Relaxed crystal structures

SrCoPd (P-3m1), relaxed in r2SCAN:
{"group": "P-3m1", "cell": {"a": 4.145, "c": 10.166}, "sites": [["Sr", "2d", "1/3", "2/3", 0.199], ["Co", "2d", "1/3", "2/3", 0.5159], ["Pd", "2c", 0, 0, 0.3727]]}

SrCoPd (Imma), relaxed in r2SCAN:
{"group": "Imma", "cell": {"a": 5.103, "b": 5.732, "c": 7.914}, "sites": [["Sr", "4e", 0, 0.25, 0.621], ["Pd", "4a", 0, 0, 0], ["Co", "4c", 0.25, 0.25, 0.25]]}

SrCoPd (P4/nmm), relaxed in r2SCAN:
{"group": "P4/nmm", "origin": 2, "cell": {"a": 4.218, "c": 7.591}, "sites": [["Co", "2a", 0.75, 0.25, 0], ["Pd", "2c", 0.25, 0.25, 0.199], ["Sr", "2c", 0.25, 0.25, 0.6767]]}

SrCoPd (Pnma), relaxed in r2SCAN:
{"group": "Pnma", "cell": {"a": 7.362, "b": 4.157, "c": 8.583}, "sites": [["Sr", "4c", 0.0333, 0.25, 0.6837], ["Co", "4c", 0.1104, 0.25, 0.0425], ["Pd", "4c", 0.2716, 0.25, 0.3876]]}

SrCoPd (P21/m), relaxed in r2SCAN:
{"group": "P2_1/m", "cell": {"a": 4.402, "b": 4.123, "c": 92.022, "beta": 90.06}, "sites": [["Co", "2e", 0.1595, 0.25, -0.0001], ["Co", "2e", 0.6587, 0.25, 0.0131], ["Co", "2e", 0.1582, 0.25, 0.0262], ["Co", "2e", 0.6578, 0.25, 0.0395], ["Co", "2e", 0.1581, 0.25, 0.0523], ["Co", "2e", 0.6621, 0.25, 0.0662], ["Co", "2e", 0.1645, 0.25, 0.0778], ["Co", "2e", 0.6606, 0.25, 0.9868], ["Co", "2e", 0.1621, 0.25, 0.9737], ["Co", "2e", 0.6645, 0.25, 0.9603], ["Co", "2e", 0.1645, 0.25, 0.9476], ["Co", "2e", 0.6673, 0.25, 0.9334], ["Co", "2e", 0.1652, 0.25, 0.9221], ["Pd", "2e", 0.7032, 0.25, 0.095], ["Sr", "2e", 0.2415, 0.75, 0.1057], ["Sr", "2e", 0.7413, 0.25, 0.1344], ["Pd", "2e", 0.2416, 0.75, 0.1423], ["Pd", "2e", 0.7424, 0.75, 0.1609], ["Sr", "2e", 0.2426, 0.25, 0.1694], ["Sr", "2e", 0.7438, 0.75, 0.1975], ["Pd", "2e", 0.244, 0.25, 0.2058], ["Pd", "2e", 0.7445, 0.25, 0.2243], ["Sr", "2e", 0.2447, 0.75, 0.2327], ["Sr", "2e", 0.7455, 0.25, 0.2608], ["Pd", "2e", 0.2457, 0.75, 0.2692], ["Pd", "2e", 0.7461, 0.75, 0.2876], ["Sr", "2e", 0.2463, 0.25, 0.296], ["Sr", "2e", 0.7469, 0.75, 0.3241], ["Pd", "2e", 0.2471, 0.25, 0.3325], ["Pd", "2e", 0.7475, 0.25, 0.3509], ["Sr", "2e", 0.2476, 0.75, 0.3593], ["Sr", "2e", 0.7481, 0.25, 0.3875], ["Pd", "2e", 0.2483, 0.75, 0.3958], ["Pd", "2e", 0.7486, 0.75, 0.4143], ["Sr", "2e", 0.2488, 0.25, 0.4226], ["Sr", "2e", 0.7492, 0.75, 0.4508], ["Pd", "2e", 0.2493, 0.25, 0.4592], ["Pd", "2e", 0.7497, 0.25, 0.4776], ["Sr", "2e", 0.2498, 0.75, 0.4859]]}

SrCoPd (P4mm), relaxed in r2SCAN:
{"group": "P4mm", "cell": {"a": 3.653, "c": 119.381}, "sites": [["Co", "2c", 0.5, 0, 0], ["Co", "1a", 0, 0, 0.0135], ["Co", "1b", 0.5, 0.5, 0.0137], ["Co", "2c", 0.5, 0, 0.0275], ["Co", "1a", 0, 0, 0.0415], ["Co", "1b", 0.5, 0.5, 0.0415], ["Co", "2c", 0.5, 0, 0.0554], ["Co", "1a", 0, 0, 0.0693], ["Co", "1b", 0.5, 0.5, 0.0694], ["Co", "2c", 0.5, 0, 0.0833], ["Co", "1a", 0, 0, 0.0972], ["Co", "1b", 0.5, 0.5, 0.0972], ["Co", "2c", 0.5, 0, 0.1112], ["Co", "1a", 0, 0, 0.1251], ["Co", "1b", 0.5, 0.5, 0.1251], ["Co", "2c", 0.5, 0, 0.1391], ["Co", "1a", 0, 0, 0.1529], ["Co", "1b", 0.5, 0.5, 0.153], ["Co", "2c", 0.5, 0, 0.1666], ["Pd", "1a", 0, 0, 0.1821], ["Pd", "1a", 0, 0, 0.2086], ["Pd", "1a", 0, 0, 0.2401], ["Pd", "1a", 0, 0, 0.2715], ["Pd", "1a", 0, 0, 0.3029], ["Pd", "1a", 0, 0, 0.3343], ["Pd", "1a", 0, 0, 0.3657], ["Pd", "1a", 0, 0, 0.397], ["Pd", "1a", 0, 0, 0.4284], ["Pd", "1a", 0, 0, 0.4598], ["Pd", "1a", 0, 0, 0.4911], ["Pd", "1a", 0, 0, 0.5225], ["Pd", "1a", 0, 0, 0.5538], ["Pd", "1a", 0, 0, 0.5852], ["Pd", "1a", 0, 0, 0.6165], ["Pd", "1a", 0, 0, 0.6479], ["Pd", "1a", 0, 0, 0.6793], ["Pd", "1a", 0, 0, 0.7106], ["Pd", "1a", 0, 0, 0.742], ["Pd", "1a", 0, 0, 0.7733], ["Pd", "1a", 0, 0, 0.8047], ["Pd", "1a", 0, 0, 0.836], ["Pd", "1a", 0, 0, 0.8674], ["Pd", "1a", 0, 0, 0.8987], ["Pd", "1a", 0, 0, 0.9301], ["Pd", "1a", 0, 0, 0.9613], ["Sr", "1b", 0.5, 0.5, 0.194], ["Sr", "1b", 0.5, 0.5, 0.2248], ["Sr", "1b", 0.5, 0.5, 0.256], ["Sr", "1b", 0.5, 0.5, 0.2873], ["Sr", "1b", 0.5, 0.5, 0.3186], ["Sr", "1b", 0.5, 0.5, 0.35], ["Sr", "1b", 0.5, 0.5, 0.3814], ["Sr", "1b", 0.5, 0.5, 0.4127], ["Sr", "1b", 0.5, 0.5, 0.4441], ["Sr", "1b", 0.5, 0.5, 0.4755], ["Sr", "1b", 0.5, 0.5, 0.5068], ["Sr", "1b", 0.5, 0.5, 0.5382], ["Sr", "1b", 0.5, 0.5, 0.5695], ["Sr", "1b", 0.5, 0.5, 0.6009], ["Sr", "1b", 0.5, 0.5, 0.6322], ["Sr", "1b", 0.5, 0.5, 0.6636], ["Sr", "1b", 0.5, 0.5, 0.6949], ["Sr", "1b", 0.5, 0.5, 0.7263], ["Sr", "1b", 0.5, 0.5, 0.7576], ["Sr", "1b", 0.5, 0.5, 0.789], ["Sr", "1b", 0.5, 0.5, 0.8203], ["Sr", "1b", 0.5, 0.5, 0.8517], ["Sr", "1b", 0.5, 0.5, 0.883], ["Sr", "1b", 0.5, 0.5, 0.9142], ["Sr", "1b", 0.5, 0.5, 0.9454], ["Sr", "1b", 0.5, 0.5, 0.9766]]}

SrCoPd (P21/m), relaxed in r2SCAN:
{"group": "P2_1/m", "cell": {"a": 4.267, "b": 4.774, "c": 78.755, "beta": 92.64}, "sites": [["Co", "2e", 0.8458, 0.25, 0.0131], ["Co", "2e", 0.8515, 0.75, 0.0129], ["Co", "4f", 0.3486, 0.0006, 0.013], ["Co", "2e", 0.5419, 0.25, 0.04], ["Co", "2e", 0.5503, 0.75, 0.0384], ["Co", "4f", 0.0447, 0.0029, 0.0392], ["Co", "2e", 0.2424, 0.25, 0.067], ["Co", "2e", 0.2487, 0.75, 0.063], ["Co", "4f", 0.7458, -0.005, 0.0649], ["Pd", "2e", 0.6699, 0.25, 0.0932], ["Sr", "2e", 0.1683, 0.75, 0.0998], ["Sr", "2e", 0.6898, 0.25, 0.133], ["Pd", "2e", 0.1975, 0.75, 0.1425], ["Pd", "2e", 0.214, 0.25, 0.1614], ["Sr", "2e", 0.7224, 0.75, 0.1714], ["Sr", "2e", 0.2487, 0.25, 0.2023], ["Pd", "2e", 0.757, 0.75, 0.2122], ["Pd", "2e", 0.7731, 0.25, 0.231], ["Sr", "2e", 0.2815, 0.75, 0.241], ["Sr", "2e", 0.8076, 0.25, 0.2719], ["Pd", "2e", 0.316, 0.75, 0.2818], ["Pd", "2e", 0.3319, 0.25, 0.3007], ["Sr", "2e", 0.8403, 0.75, 0.3106], ["Sr", "2e", 0.3663, 0.25, 0.3415], ["Pd", "2e", 0.8747, 0.75, 0.3514], ["Pd", "2e", 0.8907, 0.25, 0.3702], ["Sr", "2e", 0.399, 0.75, 0.3802], ["Sr", "2e", 0.925, 0.25, 0.4111], ["Pd", "2e", 0.4334, 0.75, 0.421], ["Pd", "2e", 0.4493, 0.25, 0.4398], ["Sr", "2e", 0.9577, 0.75, 0.4498], ["Sr", "2e", 0.4837, 0.25, 0.4807], ["Pd", "2e", 0.992, 0.75, 0.4906]]}

SrCoPd (P21/m), relaxed in r2SCAN:
{"group": "P2_1/m", "cell": {"a": 4.532, "b": 4.104, "c": 90.709, "beta": 94.27}, "sites": [["Co", "2e", 0.1304, 0.25, -0.0034], ["Co", "2e", 0.6086, 0.25, 0.01], ["Co", "2e", 0.0884, 0.25, 0.0229], ["Co", "2e", 0.5691, 0.25, 0.0366], ["Co", "2e", 0.0553, 0.25, 0.0489], ["Co", "2e", 0.5267, 0.25, 0.0637], ["Co", "2e", 0.0016, 0.25, 0.0739], ["Co", "2e", 0.6504, 0.25, 0.9834], ["Co", "2e", 0.1714, 0.25, 0.9702], ["Co", "2e", 0.6893, 0.25, 0.9568], ["Co", "2e", 0.2055, 0.25, 0.9438], ["Co", "2e", 0.7037, 0.25, 0.93], ["Co", "2e", 0.1847, 0.25, 0.9179], ["Sr", "2e", 0.4178, 0.25, 0.1009], ["Pd", "2e", -0.0775, 0.75, 0.1097], ["Pd", "2e", 0.4484, 0.75, 0.128], ["Sr", "2e", -0.0401, 0.25, 0.1366], ["Sr", "2e", 0.5001, 0.75, 0.1648], ["Pd", "2e", 0.0122, 0.25, 0.173], ["Pd", "2e", 0.5394, 0.25, 0.1914], ["Sr", "2e", 0.0521, 0.75, 0.1999], ["Sr", "2e", 0.5941, 0.25, 0.2282], ["Pd", "2e", 0.1066, 0.75, 0.2365], ["Pd", "2e", 0.6339, 0.75, 0.2549], ["Sr", "2e", 0.1465, 0.25, 0.2633], ["Sr", "2e", 0.6887, 0.75, 0.2916], ["Pd", "2e", 0.2013, 0.25, 0.3], ["Pd", "2e", 0.7286, 0.25, 0.3183], ["Sr", "2e", 0.2412, 0.75, 0.3267], ["Sr", "2e", 0.7835, 0.25, 0.355], ["Pd", "2e", 0.2961, 0.75, 0.3635], ["Pd", "2e", 0.8234, 0.75, 0.3818], ["Sr", "2e", 0.336, 0.25, 0.3902], ["Sr", "2e", 0.8783, 0.75, 0.4185], ["Pd", "2e", 0.3908, 0.25, 0.4268], ["Pd", "2e", 0.9182, 0.25, 0.4453], ["Sr", "2e", 0.4307, 0.75, 0.4536], ["Sr", "2e", 0.9728, 0.25, 0.4818], ["Pd", "2e", 0.4856, 0.75, 0.4903]]}

SrCoPd (C2/m), relaxed in r2SCAN:
{"group": "C2/m", "cell": {"a": 180.587, "b": 4.095, "c": 4.545, "beta": 90.01}, "sites": [["Sr", "4i", 0.0088, 0, 0.25], ["Sr", "4i", 0.0547, 0, 0.7495], ["Sr", "4i", 0.0723, 0, 0.2495], ["Sr", "4i", 0.1182, 0, 0.7491], ["Sr", "4i", 0.1358, 0, 0.2492], ["Sr", "4i", 0.1816, 0, 0.7467], ["Sr", "4i", 0.1995, 0, 0.2365], ["Sr", "4i", 0.3325, 0, 0.7512], ["Sr", "4i", 0.35, 0, 0.251], ["Sr", "4i", 0.396, 0, 0.7507], ["Sr", "4i", 0.4135, 0, 0.2507], ["Sr", "4i", 0.4595, 0, 0.7503], ["Sr", "4i", 0.477, 0, 0.2502], ["Co", "4i", 0.213, 0, 0.6126], ["Co", "4i", 0.2181, 0, 0.0715], ["Co", "4i", 0.2255, 0, 0.5195], ["Co", "4i", 0.2317, 0, 0.9867], ["Co", "4i", 0.2385, 0, 0.4464], ["Co", "4i", 0.245, 0, 0.9066], ["Co", "4i", 0.2517, 0, 0.3645], ["Co", "4i", 0.2583, 0, 0.8242], ["Co", "4i", 0.2649, 0, 0.283], ["Co", "4i", 0.2716, 0, 0.7445], ["Co", "4i", 0.2781, 0, 0.2079], ["Co", "4i", 0.285, 0, 0.6882], ["Co", "4i", 0.2911, 0, 0.1889], ["Pd", "4i", 0.0272, 0, 0.2497], ["Pd", "4i", 0.0363, 0, 0.7497], ["Pd", "4i", 0.0907, 0, 0.2493], ["Pd", "4i", 0.0998, 0, 0.7493], ["Pd", "4i", 0.1542, 0, 0.249], ["Pd", "4i", 0.1634, 0, 0.7488], ["Pd", "4i", 0.3049, 0, 0.2557], ["Pd", "4i", 0.3141, 0, 0.7546], ["Pd", "4i", 0.3684, 0, 0.2508], ["Pd", "4i", 0.3776, 0, 0.7509], ["Pd", "4i", 0.4319, 0, 0.2505], ["Pd", "4i", 0.4411, 0, 0.7505], ["Pd", "4i", 0.4954, 0, 0.25]]}

SrCoPd (P21/m), relaxed in r2SCAN:
{"group": "P2_1/m", "cell": {"a": 4.525, "b": 4.111, "c": 55.659, "beta": 91.28}, "sites": [["Sr", "2e", 0.1541, 0.25, 0.11], ["Sr", "2e", 0.1995, 0.25, 0.3167], ["Sr", "2e", 0.2564, 0.25, 0.523], ["Sr", "2e", 0.3131, 0.25, 0.7292], ["Sr", "2e", 0.6604, 0.25, 0.1679], ["Sr", "2e", 0.7152, 0.25, 0.3739], ["Sr", "2e", 0.7721, 0.25, 0.5801], ["Sr", "2e", 0.8285, 0.25, 0.7863], ["Co", "2e", 0.2943, 0.25, 0.0496], ["Co", "2e", 0.3659, 0.25, 0.0057], ["Co", "2e", 0.4287, 0.25, 0.9627], ["Co", "2e", 0.433, 0.25, 0.9206], ["Co", "2e", 0.7589, 0.25, 0.0663], ["Co", "2e", 0.8382, 0.25, 0.0255], ["Co", "2e", 0.9, 0.25, 0.9831], ["Co", "2e", 0.94, 0.25, 0.9397], ["Pd", "2e", 0.1831, 0.25, 0.2569], ["Pd", "2e", 0.2399, 0.25, 0.4633], ["Pd", "2e", 0.2968, 0.25, 0.6697], ["Pd", "2e", 0.3489, 0.25, 0.8757], ["Pd", "2e", 0.6751, 0.25, 0.227], ["Pd", "2e", 0.7316, 0.25, 0.4335], ["Pd", "2e", 0.7886, 0.25, 0.6398], ["Pd", "2e", 0.8419, 0.25, 0.8462]]}
